Relaxed structures from a DFT study of these cases:
- MoO2Cl2 adsorbed on a full inhibitor layer of CF3C2H4SH (bound by CF3C2H4SH + NH2* → C3H4SF3* + NH3; 3.4 per nm²) on amorphous Si3N4 with 4.3 NH2 and 4.3 NH per nm²
- the reaction [C3H4F3S]* + MoO2Cl2 → Cl* + [C3H4F3S]MoO2Cl at a full inhibitor layer of CF3C2H4SH (bound by CF3C2H4SH + NH2* → C3H4SF3* + NH3; 3.4 per nm²) on amorphous Si3N4 with 4.3 NH2 and 4.3 NH per nm²
- the reaction N-H* + MoO2Cl2 → N-MoO2Cl* + HCl at a full inhibitor layer of CF3C2H4SH (bound by CF3C2H4SH + NH2* → C3H4SF3* + NH3; 3.4 per nm²) on amorphous Si3N4 with 4.3 NH2 and 4.3 NH per nm²
- MoO2Cl2 adsorbed on a full inhibitor layer of CF3C2H4SH (bound by CF3C2H4SH + NH2* → C3H4SF3* + NH3; 3.4 per nm²), less one molecule per cell, on amorphous Si3N4 with 4.3 NH2 and 4.3 NH per nm²
- the reaction N-H* + MoO2Cl2 → N-MoO2Cl* + HCl at a full inhibitor layer of CF3C2H4SH (bound by CF3C2H4SH + NH2* → C3H4SF3* + NH3; 3.4 per nm²), less one molecule per cell, on amorphous Si3N4 with 4.3 NH2 and 4.3 NH per nm²
- the reaction [C3H4F3S]* + MoO2Cl2 → Cl* + [C3H4F3S]MoO2Cl at a full inhibitor layer of CF3C2H4SH (bound by CF3C2H4SH + NH2* → C3H4SF3* + NH3; 3.4 per nm²), less one molecule per cell, on amorphous Si3N4 with 4.3 NH2 and 4.3 NH per nm²

They can include metastable forms and reference structures, such as a clean host or a free molecule. Learned potentials proposed many of the starting structures, and made any amorphous part.

A slab (C12F12H36N42S4Si31), relaxed in r2SCAN+rVV10 with the first 39 atoms held:
137
Lattice="10.7284 0 0 0.5929 10.8538 0 0 0 27.5" pbc="T T F"
H 2.188 4.547 6
H 5.754 2.33 6.18
H 10.494 4.261 6.169
H 3.997 7.335 6.398
H 6.981 8.052 6.417
H 3.483 2.948 6.589
H 6.258 10.457 6.727
H 5.228 4.859 6.786
Si 1.007 4.577 6.898
H 1.956 8.568 7.009
H 10.335 1.802 7.178
N 3.734 6.919 7.282
Si 5.192 1.868 7.478
N 3.711 2.662 7.536
N 8.811 6.255 7.483
H 2.967 10.382 7.474
N 5.474 0.144 7.553
H 8.732 0.884 7.605
H 11.187 8.916 7.608
N 0.959 6.191 7.706
Si 7.428 7.49 7.714
N 8.138 0.096 7.828
Si 4.791 5.75 7.882
Si 2.231 7.385 7.867
N 10.335 8.554 8.019
N 1.193 3.546 8.275
Si 10.277 6.88 8.401
N 3.258 10.443 8.433
Si 10.619 2.415 8.501
N 6.178 6.616 8.522
Si 6.697 0.455 8.707
N 6.376 2.136 8.839
Si 2.889 3.427 8.774
Si 9.291 9.658 8.783
Si 8.696 4.95 8.914
N 7.897 8.588 8.904
N 9.094 3.269 8.985
N 3.942 4.813 9.137
N 2.371 7.853 9.543
Si 2.258 0.799 9.613
N 0.539 1.149 9.567
Si 3.478 9.262 9.636
Si 7.49 3.031 9.849
N 9.804 5.948 9.774
N 7.273 4.742 9.893
N 3.073 2.27 10.004
N 4.98 8.65 10.035
Si 6.641 8.917 10.038
Si 6.423 6.202 10.218
N 7.103 10.53 10.341
N 9.645 10.544 10.312
Si 3.934 5.087 10.824
N 3.413 10.565 10.802
Si 10.525 0.286 10.91
Si 1.972 7.069 11.098
N 7.029 7.592 11.096
N 5.007 6.287 11.235
N 2.319 5.343 11.297
Si 10.045 5.761 11.437
N 7.762 2.474 11.491
Si 8.426 10.326 11.503
Si 3.663 2.451 11.621
N 4.662 3.79 11.621
Si 4.701 7.94 11.633
N 0.964 9.702 11.609
N 11.104 7.08 11.676
N 10.539 4.127 11.826
N 3.033 7.994 12.139
N 4.742 1.245 12.189
Si 4.362 10.692 12.246
N 10.494 1.38 12.289
Si 9.433 2.794 12.316
N 8.957 8.848 12.327
Si 1.449 4.271 12.39
Si 10.635 8.572 12.391
Si 6.445 1.728 12.549
H 4.994 4.07 12.541
N 8.744 6.034 12.505
Si 7.913 7.501 12.539
N 2.247 2.724 12.61
N 5.265 9.265 12.643
N 7.385 0.355 12.9
Si 2.122 9.351 12.852
H 8.564 5.273 13.157
Si 1.294 1.41 13.257
N 2.936 10.82 13.312
H 5.273 9.104 13.648
H 7.898 10.644 13.735
N 0.84 8.753 13.843
N 9.003 3.337 13.881
H 3.587 6.026 13.881
S 1.355 5.217 14.332
S 6.099 2.839 14.399
H 8.348 2.804 14.44
S 6.857 7.469 14.425
H 9.812 3.553 14.459
H 0.945 8.007 14.516
H 3.605 4.392 14.573
C 3.154 5.383 14.649
H 9.774 0.369 14.751
H 5.157 0.648 14.804
H 3.94 1.898 15.036
H 8.037 5.461 15.074
C 4.98 1.634 15.234
H 9.07 6.894 15.232
S 0.835 1.892 15.287
F 3.537 8.184 15.252
C 8.068 6.498 15.406
C 10.433 0.489 15.613
H 0.878 10.429 15.719
C 3.486 5.93 16.029
F 8.354 10.356 16.071
H 4.566 5.842 16.163
C 3.153 7.375 16.274
F 1.834 7.591 16.459
C 5.244 1.536 16.729
H 9.038 1.683 16.78
H 3.006 5.352 16.819
C 9.614 0.758 16.865
H 6.296 1.348 16.939
C 7.727 6.569 16.885
H 4.671 0.696 17.128
H 6.72 6.199 17.085
C 9.234 10.491 17.102
F 5.568 3.839 17.228
F 9.836 9.296 17.242
F 3.541 3.068 17.313
F 8.625 4.411 17.295
H 7.802 7.588 17.267
F 3.778 7.833 17.375
C 4.832 2.741 17.528
F 9.96 6.104 17.524
C 8.681 5.711 17.678
H 10.246 0.838 17.751
F 8.491 10.693 18.208
F 4.978 2.528 18.844
F 8.406 5.745 18.991

A slab (C12Cl2F12H36MoN42O2S4Si31), relaxed in r2SCAN+rVV10 with the first 39 atoms held:
142
Lattice="10.7284 0 0 0.5929 10.8538 0 0 0 27.5" pbc="T T F"
H 2.188 4.547 6
H 5.754 2.33 6.18
H 10.494 4.261 6.169
H 3.997 7.335 6.398
H 6.981 8.052 6.417
H 3.483 2.948 6.589
H 6.258 10.457 6.727
H 5.228 4.859 6.786
Si 1.007 4.577 6.898
H 1.956 8.568 7.009
H 10.335 1.802 7.178
N 3.734 6.919 7.282
Si 5.192 1.868 7.478
N 3.711 2.662 7.536
N 8.811 6.255 7.483
H 2.967 10.382 7.474
N 5.474 0.144 7.553
H 8.732 0.884 7.605
H 11.187 8.916 7.608
N 0.959 6.191 7.706
Si 7.428 7.49 7.714
N 8.138 0.096 7.828
Si 4.791 5.75 7.882
Si 2.231 7.385 7.867
N 10.335 8.554 8.019
N 1.193 3.546 8.275
Si 10.277 6.88 8.401
N 3.258 10.443 8.433
Si 10.619 2.415 8.501
N 6.178 6.616 8.522
Si 6.697 0.455 8.707
N 6.376 2.136 8.839
Si 2.889 3.427 8.774
Si 9.291 9.658 8.783
Si 8.696 4.95 8.914
N 7.897 8.588 8.904
N 9.094 3.269 8.985
N 3.942 4.813 9.137
N 2.371 7.853 9.543
Si 2.25 0.796 9.615
N 0.529 1.142 9.573
Si 3.48 9.262 9.634
Si 7.493 3.031 9.85
N 9.807 5.949 9.777
N 7.271 4.739 9.889
N 3.077 2.262 9.993
N 4.979 8.645 10.032
Si 6.639 8.915 10.035
Si 6.42 6.195 10.208
N 7.101 10.526 10.346
N 9.639 10.512 10.334
Si 3.932 5.098 10.822
N 3.405 10.562 10.806
Si 10.518 0.276 10.925
Si 1.96 7.079 11.103
N 7.062 7.573 11.063
N 5.01 6.295 11.234
N 2.31 5.351 11.283
Si 10.054 5.752 11.437
N 7.766 2.482 11.493
Si 8.412 10.313 11.526
Si 3.667 2.452 11.608
N 4.656 3.798 11.615
Si 4.688 7.946 11.636
N 0.952 9.693 11.637
N 11.095 7.084 11.702
N 10.538 4.114 11.808
N 3.027 7.994 12.15
N 4.746 1.255 12.185
Si 4.369 10.702 12.243
N 10.498 1.375 12.302
Si 9.436 2.784 12.318
Si 1.448 4.252 12.354
Si 10.627 8.569 12.445
N 8.929 8.834 12.406
H 4.997 4.067 12.535
N 8.757 6.005 12.512
Si 7.923 7.456 12.498
Si 6.45 1.737 12.556
N 2.236 2.712 12.567
N 5.278 9.279 12.608
N 7.375 0.358 12.904
Si 2.127 9.357 12.864
H 8.568 5.26 13.182
Si 1.307 1.403 13.269
N 2.95 10.821 13.323
H 5.43 9.128 13.599
H 7.948 10.708 13.783
N 9.034 3.327 13.893
H 3.622 5.925 13.865
N 0.856 8.781 13.883
Cl 6.714 7.174 14.194
S 1.372 5.183 14.302
S 6.109 2.858 14.399
H 9.858 3.555 14.442
H 8.428 2.761 14.475
H 3.58 4.252 14.462
C 3.18 5.257 14.609
H 0.969 8.056 14.577
H 5.101 0.692 14.754
H 3.954 1.976 15.132
C 4.993 1.657 15.246
S 0.995 1.946 15.322
F 3.698 8.017 15.432
H 8.584 5.357 15.733
O 7.61 9.931 15.686
H 0.91 10.503 15.793
C 3.56 5.71 16.008
H 4.644 5.62 16.113
H 2.63 10.772 16.102
C 1.041 0.346 16.216
C 3.221 7.132 16.348
S 9.618 7.435 16.277
H 10.193 5.196 16.447
F 1.885 7.34 16.41
C 9.218 5.677 16.562
C 5.355 1.456 16.713
H 6.427 1.302 16.84
H 3.103 5.078 16.771
Mo 7.908 8.809 16.933
H 4.841 0.561 17.078
F 8.374 3.084 17.155
O 6.536 7.897 17.272
F 5.563 3.738 17.358
F 3.719 7.483 17.536
C 4.942 2.566 17.635
F 3.612 2.814 17.562
C 0.734 0.668 17.674
H 10.406 0.9 17.812
C 8.593 5.331 17.904
H 7.527 5.558 17.919
H 1.31 1.532 18.014
C 8.771 3.859 18.192
F 1.042 9.242 18.263
F 10.067 3.556 18.418
F 3.001 10.119 18.577
C 1.676 10.386 18.594
H 9.075 5.87 18.723
Cl 8.509 9.969 18.773
F 5.219 2.27 18.912
F 8.076 3.472 19.268
F 1.347 10.667 19.868

A slab (C9ClF9H32N42S3Si31), relaxed in r2SCAN+rVV10 with the first 39 atoms held:
127
Lattice="10.7284 0 0 0.5929 10.8538 0 0 0 27.5" pbc="T T F"
H 2.188 4.547 6
H 5.754 2.33 6.18
H 10.494 4.261 6.169
H 3.997 7.335 6.398
H 6.981 8.052 6.417
H 3.483 2.948 6.589
H 6.258 10.457 6.727
H 5.228 4.859 6.786
Si 1.007 4.577 6.898
H 1.956 8.568 7.009
H 10.335 1.802 7.178
N 3.734 6.919 7.282
Si 5.192 1.868 7.478
N 3.711 2.662 7.536
N 8.811 6.255 7.483
H 2.967 10.382 7.474
N 5.474 0.144 7.553
H 8.732 0.884 7.605
H 11.187 8.916 7.608
N 0.959 6.191 7.706
Si 7.428 7.49 7.714
N 8.138 0.096 7.828
Si 4.791 5.75 7.882
Si 2.231 7.385 7.867
N 10.335 8.554 8.019
N 1.193 3.546 8.275
Si 10.277 6.88 8.401
N 3.258 10.443 8.433
Si 10.619 2.415 8.501
N 6.178 6.616 8.522
Si 6.697 0.455 8.707
N 6.376 2.136 8.839
Si 2.889 3.427 8.774
Si 9.291 9.658 8.783
Si 8.696 4.95 8.914
N 7.897 8.588 8.904
N 9.094 3.269 8.985
N 3.942 4.813 9.137
N 2.371 7.853 9.543
Si 2.254 0.798 9.613
N 0.536 1.149 9.573
Si 3.477 9.262 9.634
Si 7.493 3.031 9.849
N 9.802 5.951 9.778
N 7.271 4.739 9.89
N 3.08 2.263 9.992
N 4.978 8.645 10.029
Si 6.639 8.916 10.038
Si 6.424 6.197 10.215
N 7.104 10.527 10.342
N 9.646 10.532 10.32
Si 3.933 5.093 10.822
N 3.405 10.562 10.803
Si 10.526 0.281 10.921
Si 1.962 7.072 11.1
N 7.048 7.583 11.085
N 5.012 6.29 11.24
N 2.313 5.345 11.284
Si 10.041 5.754 11.44
N 7.762 2.474 11.491
Si 8.423 10.323 11.507
Si 3.664 2.45 11.608
N 4.659 3.793 11.617
Si 4.688 7.943 11.63
N 0.961 9.694 11.622
N 11.096 7.078 11.695
N 10.534 4.119 11.815
N 3.027 7.991 12.144
N 4.743 1.248 12.178
Si 4.362 10.696 12.242
N 10.497 1.374 12.303
Si 9.435 2.788 12.326
Si 1.445 4.257 12.364
Si 10.635 8.571 12.419
N 8.95 8.85 12.362
Si 6.443 1.734 12.546
H 4.989 4.066 12.54
N 8.733 6.013 12.505
Si 7.935 7.487 12.514
N 2.237 2.713 12.57
N 5.268 9.274 12.611
N 7.377 0.357 12.896
Si 2.125 9.351 12.861
H 8.59 5.302 13.223
Si 1.305 1.407 13.268
N 2.945 10.817 13.321
H 5.389 9.103 13.603
H 7.944 10.677 13.752
N 9.019 3.333 13.891
H 3.628 5.88 13.87
N 0.846 8.774 13.867
S 1.366 5.176 14.314
Cl 6.927 7.415 14.342
S 6.098 2.828 14.403
H 8.395 2.786 14.47
H 9.82 3.601 14.454
H 3.567 4.225 14.51
C 3.173 5.236 14.626
H 0.945 8.061 14.577
H 5.03 0.673 14.679
H 3.932 1.965 15.127
C 4.965 1.619 15.215
S 1.007 1.948 15.319
F 3.658 7.995 15.282
H 0.602 10.592 15.559
C 3.55 5.729 16.014
C 0.747 0.316 16.113
H 4.631 5.614 16.131
H 2.283 10.619 16.095
C 3.243 7.175 16.289
F 1.926 7.412 16.449
C 5.326 1.354 16.671
H 6.388 1.125 16.787
H 3.069 5.139 16.796
H 4.755 0.489 17.022
F 5.692 3.604 17.35
F 3.858 7.6 17.403
C 0.286 0.576 17.539
H 10.039 1.067 17.549
C 4.995 2.479 17.614
F 3.686 2.81 17.551
F 10.664 9.265 17.726
H 0.988 1.22 18.074
C 0.755 10.154 18.327
F 1.948 9.546 18.486
F 5.258 2.139 18.885
F 10.987 10.381 19.556

A molecule (C3ClF3H4MoO2S), relaxed in r2SCAN+rVV10:
15
C3ClF3H4MoO2S
F -1.262 -1.351 2.739
C -1.49 -0.876 1.505
F -1.581 -1.935 0.675
F -2.702 -0.284 1.52
C -0.406 0.08 1.076
C -0.665 0.612 -0.323
S 0.601 1.849 -0.82
H 0.543 -0.458 1.118
H -0.377 0.892 1.803
H -1.612 1.151 -0.376
H -0.707 -0.196 -1.054
Mo 2.173 0.422 -1.704
O 2.26 -0.91 -0.67
O 3.636 1.251 -1.703
Cl 1.589 -0.246 -3.786

A slab (C9Cl2F9H34MoN43O2S3Si31), relaxed in r2SCAN+rVV10 with the first 39 atoms held:
134
Lattice="10.7284 0 0 0.5929 10.8538 0 0 0 27.5" pbc="T T F"
H 2.188 4.547 6
H 5.754 2.33 6.18
H 10.494 4.261 6.169
H 3.997 7.335 6.398
H 6.981 8.052 6.417
H 3.483 2.948 6.589
H 6.258 10.457 6.727
H 5.228 4.859 6.786
Si 1.007 4.577 6.898
H 1.956 8.568 7.009
H 10.335 1.802 7.178
N 3.734 6.919 7.282
Si 5.192 1.868 7.478
N 3.711 2.662 7.536
N 8.811 6.255 7.483
H 2.967 10.382 7.474
N 5.474 0.144 7.553
H 8.732 0.884 7.605
H 11.187 8.916 7.608
N 0.959 6.191 7.706
Si 7.428 7.49 7.714
N 8.138 0.096 7.828
Si 4.791 5.75 7.882
Si 2.231 7.385 7.867
N 10.335 8.554 8.019
N 1.193 3.546 8.275
Si 10.277 6.88 8.401
N 3.258 10.443 8.433
Si 10.619 2.415 8.501
N 6.178 6.616 8.522
Si 6.697 0.455 8.707
N 6.376 2.136 8.839
Si 2.889 3.427 8.774
Si 9.291 9.658 8.783
Si 8.696 4.95 8.914
N 7.897 8.588 8.904
N 9.094 3.269 8.985
N 3.942 4.813 9.137
N 2.371 7.853 9.543
Si 2.264 0.8 9.62
N 0.544 1.149 9.57
Si 3.479 9.265 9.64
Si 7.494 3.029 9.84
N 9.8 5.955 9.776
N 7.274 4.741 9.895
N 3.082 2.273 10.008
N 4.977 8.641 10.025
Si 6.636 8.918 10.038
Si 6.421 6.201 10.214
N 7.106 10.53 10.34
N 9.654 10.523 10.311
Si 3.924 5.095 10.818
N 3.422 10.57 10.812
Si 10.531 0.276 10.912
Si 1.969 7.068 11.101
N 7.031 7.588 11.094
N 5.006 6.287 11.237
N 2.305 5.336 11.283
Si 10.041 5.754 11.434
N 7.763 2.461 11.467
Si 8.435 10.31 11.496
Si 3.655 2.455 11.633
N 4.654 3.8 11.631
Si 4.7 7.945 11.635
N 0.962 9.69 11.621
N 11.106 7.065 11.701
N 10.518 4.116 11.804
N 3.034 7.99 12.144
N 4.735 1.267 12.23
N 10.492 1.369 12.287
Si 9.43 2.771 12.297
N 8.96 8.837 12.349
Si 4.362 10.703 12.277
Si 1.433 4.253 12.369
Si 10.64 8.562 12.411
Si 6.452 1.703 12.528
H 5.016 4.149 12.508
N 8.754 6.03 12.518
Si 7.91 7.493 12.539
N 2.226 2.716 12.597
N 5.271 9.281 12.611
N 7.4 0.349 12.876
Si 2.127 9.345 12.856
H 8.491 5.278 13.144
Si 1.283 1.4 13.287
N 2.925 10.816 13.329
H 5.52 9.175 13.592
H 7.942 10.669 13.731
N 8.984 3.247 13.899
N 0.85 8.749 13.866
N 6.254 2.632 14.044
H 5.337 3.054 14.145
H 6.973 3.355 14.158
H 9.75 3.749 14.346
S 1.238 5.171 14.309
S 6.774 7.365 14.367
H 8.804 2.454 14.511
H 0.983 7.994 14.527
H 3.642 5.282 14.636
H 8.909 6.475 15.111
H 2.953 3.721 15.168
C 2.816 4.802 15.169
O 5.261 0.378 15.268
S 0.864 1.937 15.307
H 9.081 8.981 15.446
H 0.804 10.456 15.434
O 7.919 1.018 15.63
C 8.105 7.041 15.586
F 2.867 7.557 15.833
C 0.599 0.329 16.147
Mo 6.333 1.417 16.071
H 3.22 10.409 16.104
C 8.626 8.333 16.201
H 7.647 6.406 16.345
C 2.731 5.31 16.61
F 4.656 6.684 16.678
F 10.774 7.467 16.716
H 7.817 8.886 16.685
Cl 5.856 3.597 16.757
C 3.31 6.688 16.778
C 2.428 10.617 16.826
H 10.545 0.531 16.878
H 1.698 5.332 16.959
C 9.675 8.066 17.247
H 3.29 4.651 17.276
H 2.152 9.676 17.309
F 3.18 1.651 17.411
F 10.097 9.202 17.829
C 2.416 0.641 17.905
F 3.004 7.219 17.972
Cl 6.295 0.655 18.207
F 9.231 7.255 18.222
F 1.467 1.222 18.665
F 3.8 10.788 18.73

A slab (C9Cl2F9H34MoN43O2S3Si31), relaxed in r2SCAN+rVV10 with the first 39 atoms held:
134
Lattice="10.7284 0 0 0.5929 10.8538 0 0 0 27.5" pbc="T T F"
H 2.188 4.547 6
H 5.754 2.33 6.18
H 10.494 4.261 6.169
H 3.997 7.335 6.398
H 6.981 8.052 6.417
H 3.483 2.948 6.589
H 6.258 10.457 6.727
H 5.228 4.859 6.786
Si 1.007 4.577 6.898
H 1.956 8.568 7.009
H 10.335 1.802 7.178
N 3.734 6.919 7.282
Si 5.192 1.868 7.478
N 3.711 2.662 7.536
N 8.811 6.255 7.483
H 2.967 10.382 7.474
N 5.474 0.144 7.553
H 8.732 0.884 7.605
H 11.187 8.916 7.608
N 0.959 6.191 7.706
Si 7.428 7.49 7.714
N 8.138 0.096 7.828
Si 4.791 5.75 7.882
Si 2.231 7.385 7.867
N 10.335 8.554 8.019
N 1.193 3.546 8.275
Si 10.277 6.88 8.401
N 3.258 10.443 8.433
Si 10.619 2.415 8.501
N 6.178 6.616 8.522
Si 6.697 0.455 8.707
N 6.376 2.136 8.839
Si 2.889 3.427 8.774
Si 9.291 9.658 8.783
Si 8.696 4.95 8.914
N 7.897 8.588 8.904
N 9.094 3.269 8.985
N 3.942 4.813 9.137
N 2.371 7.853 9.543
Si 2.259 0.797 9.614
N 0.538 1.137 9.556
Si 3.484 9.261 9.632
Si 7.498 3.028 9.84
N 9.8 5.958 9.779
N 7.276 4.741 9.896
N 3.069 2.266 10.006
N 4.982 8.64 10.02
Si 6.642 8.921 10.04
Si 6.421 6.199 10.214
N 7.103 10.533 10.345
N 9.646 10.52 10.316
Si 3.925 5.089 10.826
N 3.423 10.562 10.803
Si 10.526 0.271 10.897
Si 1.968 7.063 11.102
N 7.034 7.59 11.098
N 5.008 6.285 11.234
N 2.301 5.334 11.29
Si 10.039 5.758 11.438
N 7.791 2.462 11.458
Si 8.425 10.336 11.515
Si 3.652 2.447 11.633
N 4.63 3.79 11.611
Si 4.705 7.939 11.625
N 0.965 9.691 11.618
N 11.106 7.067 11.713
N 10.514 4.121 11.806
N 3.039 7.984 12.143
N 4.737 1.266 12.249
Si 4.377 10.704 12.249
N 10.494 1.368 12.263
Si 9.432 2.766 12.281
Si 1.429 4.241 12.367
Si 10.643 8.57 12.415
N 8.963 8.855 12.361
H 5.124 4.002 12.476
N 8.758 6.043 12.53
Si 7.917 7.509 12.54
Si 6.459 1.771 12.557
N 2.211 2.7 12.6
N 5.273 9.276 12.604
Si 2.139 9.345 12.839
N 7.387 0.382 12.895
H 8.468 5.282 13.133
Si 1.269 1.373 13.26
N 2.939 10.817 13.306
H 5.496 9.152 13.587
N 6.208 2.894 13.816
H 7.947 10.728 13.768
N 9.043 3.198 13.91
N 0.872 8.752 13.87
H 6.984 3.442 14.162
S 1.238 5.113 14.341
H 9.803 3.694 14.372
H 3.491 4.251 14.423
S 6.815 7.423 14.392
H 8.793 2.41 14.499
H 5.485 2.741 14.502
H 1.01 7.963 14.492
H 8.93 6.466 15.107
H 3.779 6.606 15.063
C 2.811 4.671 15.164
S 0.713 1.679 15.331
H 9.251 8.964 15.299
H 3.452 0.731 15.469
C 8.172 7.095 15.577
H 1.802 10.2 15.616
F 4.007 9.004 15.732
C 3.422 5.903 15.818
H 2.585 3.892 15.894
O 7.71 0.752 15.956
F 5.552 4.876 16.036
C 8.769 8.395 16.098
C 1.466 0.244 16.175
C 2.968 0.382 16.381
H 2.693 6.423 16.445
H 7.709 6.528 16.385
H 7.988 9.019 16.536
C 4.584 5.55 16.704
F 10.85 7.43 16.715
C 4.186 9.913 16.721
O 5.583 2.119 16.906
F 5.528 10.015 16.899
H 0.948 0.195 17.133
H 3.204 1.085 17.181
F 5.169 6.644 17.23
C 9.804 8.164 17.163
Mo 7.163 1.673 17.253
Cl 8.43 3.518 17.427
F 10.311 9.329 17.616
F 4.218 4.767 17.739
F 3.683 9.368 17.841
F 9.305 7.509 18.229
Cl 7.217 0.437 19.123

A slab (C9Cl2F9H34MoN43O2S3Si31), relaxed in r2SCAN+rVV10 with the first 39 atoms held:
134
Lattice="10.7284 0 0 0.5929 10.8538 0 0 0 27.5" pbc="T T F"
H 2.188 4.547 6
H 5.754 2.33 6.18
H 10.494 4.261 6.169
H 3.997 7.335 6.398
H 6.981 8.052 6.417
H 3.483 2.948 6.589
H 6.258 10.457 6.727
H 5.228 4.859 6.786
Si 1.007 4.577 6.898
H 1.956 8.568 7.009
H 10.335 1.802 7.178
N 3.734 6.919 7.282
Si 5.192 1.868 7.478
N 3.711 2.662 7.536
N 8.811 6.255 7.483
H 2.967 10.382 7.474
N 5.474 0.144 7.553
H 8.732 0.884 7.605
H 11.187 8.916 7.608
N 0.959 6.191 7.706
Si 7.428 7.49 7.714
N 8.138 0.096 7.828
Si 4.791 5.75 7.882
Si 2.231 7.385 7.867
N 10.335 8.554 8.019
N 1.193 3.546 8.275
Si 10.277 6.88 8.401
N 3.258 10.443 8.433
Si 10.619 2.415 8.501
N 6.178 6.616 8.522
Si 6.697 0.455 8.707
N 6.376 2.136 8.839
Si 2.889 3.427 8.774
Si 9.291 9.658 8.783
Si 8.696 4.95 8.914
N 7.897 8.588 8.904
N 9.094 3.269 8.985
N 3.942 4.813 9.137
N 2.371 7.853 9.543
Si 2.264 0.801 9.619
N 0.543 1.146 9.569
Si 3.48 9.265 9.639
Si 7.493 3.03 9.841
N 9.8 5.955 9.776
N 7.274 4.742 9.896
N 3.085 2.273 10.006
N 4.978 8.641 10.024
Si 6.636 8.918 10.039
Si 6.42 6.201 10.214
N 7.107 10.53 10.34
N 9.656 10.52 10.312
Si 3.923 5.096 10.818
N 3.424 10.571 10.811
Si 10.532 0.275 10.914
Si 1.969 7.068 11.101
N 7.033 7.588 11.094
N 5.006 6.287 11.236
N 2.305 5.336 11.282
Si 10.04 5.754 11.435
N 7.763 2.461 11.467
Si 8.436 10.31 11.498
Si 3.655 2.456 11.632
N 4.655 3.8 11.629
Si 4.7 7.945 11.635
N 0.96 9.688 11.626
N 11.104 7.065 11.7
N 10.515 4.116 11.806
N 3.034 7.989 12.144
N 4.735 1.268 12.226
N 10.493 1.367 12.29
Si 9.431 2.769 12.298
Si 4.362 10.704 12.277
Si 1.432 4.253 12.369
Si 10.639 8.559 12.414
N 8.959 8.837 12.353
Si 6.451 1.704 12.526
H 5.019 4.151 12.504
N 8.754 6.032 12.522
Si 7.908 7.494 12.542
N 2.226 2.718 12.596
N 5.272 9.282 12.609
N 7.4 0.351 12.875
Si 2.128 9.344 12.858
H 8.482 5.275 13.139
Si 1.286 1.401 13.288
N 2.926 10.814 13.328
H 5.516 9.176 13.59
H 7.953 10.679 13.736
N 8.983 3.238 13.903
N 0.852 8.742 13.869
N 6.255 2.635 14.04
H 5.346 3.077 14.134
H 6.988 3.344 14.157
H 9.746 3.744 14.35
S 1.241 5.177 14.306
S 6.76 7.361 14.363
H 8.808 2.441 14.514
H 0.989 7.979 14.521
H 3.645 5.299 14.629
H 2.967 3.728 15.145
H 8.852 6.403 15.138
C 2.823 4.808 15.158
O 5.206 0.401 15.253
S 0.881 1.94 15.308
H 9.132 8.908 15.401
H 0.8 10.466 15.41
O 7.877 0.991 15.638
C 8.073 7.016 15.593
F 2.845 7.556 15.848
C 0.58 0.332 16.137
Mo 6.294 1.419 16.061
H 3.212 10.436 16.145
C 8.649 8.302 16.173
H 7.584 6.425 16.369
C 2.739 5.299 16.605
H 7.866 8.901 16.641
Cl 5.846 3.607 16.75
F 4.647 6.697 16.678
F 10.753 7.349 16.711
H 10.509 0.532 16.849
C 3.301 6.683 16.784
C 2.388 10.606 16.842
H 1.707 5.304 16.96
C 9.687 8.017 17.226
H 3.311 4.641 17.261
H 2.104 9.644 17.275
F 3.039 1.661 17.564
F 10.167 9.148 17.77
C 2.319 0.588 17.981
F 2.994 7.199 17.983
Cl 6.208 0.661 18.197
F 9.207 7.261 18.227
F 1.33 1.073 18.758
F 3.723 10.722 18.774
